Relaxed crystal structures

NiIn3 (Pnma), relaxed in r2SCAN+rVV10:
{"group": "Pnma", "cell": {"a": 7.126, "b": 8.079, "c": 5.449}, "sites": [["Ni", "4c", 0.1325, 0.25, 0.0563], ["In", "4c", 0.4914, 0.25, 0.9019], ["In", "8d", 0.1732, 0.554, 0.8589]]}

V3Ni (Pm-3n), relaxed in r2SCAN+rVV10:
{"group": "Pm-3n", "cell": {"a": 4.628}, "sites": [["V", "6c", 0.25, 0, 0.5], ["Ni", "2a", 0, 0, 0]]}

Re3Ni (P63/mmc), relaxed in r2SCAN+rVV10:
{"group": "P6_3/mmc", "cell": {"a": 5.358, "c": 4.332}, "sites": [["Re", "6h", 0.8335, 0.667, 0.25], ["Ni", "2c", "1/3", "2/3", 0.25]]}

Re3Ni (Pmmn), relaxed in r2SCAN+rVV10:
{"group": "Pmmn", "origin": 1, "cell": {"a": 5.387, "b": 4.325, "c": 4.635}, "sites": [["Ni", "2a", 0, 0, 0.6696], ["Re", "2b", 0, 0.5, 0.3348], ["Re", "4f", 0.2468, 0, 0.171]]}

Th3Ni (Cmcm), relaxed in r2SCAN+rVV10:
{"group": "Cmcm", "cell": {"a": 3.648, "b": 11.794, "c": 9.844}, "sites": [["Th", "4c", 0, 0.0907, 0.25], ["Th", "8f", 0, 0.3637, 0.057], ["Ni", "4c", 0, 0.7809, 0.25]]}

NiIn3 (P42/mnm), relaxed in r2SCAN+rVV10:
{"group": "P4_2/mnm", "cell": {"a": 6.782, "c": 7.212}, "sites": [["Ni", "4f", 0.3492, 0.3492, 0], ["In", "4c", 0, 0.5, 0], ["In", "8j", 0.1565, 0.1565, 0.2594]]}
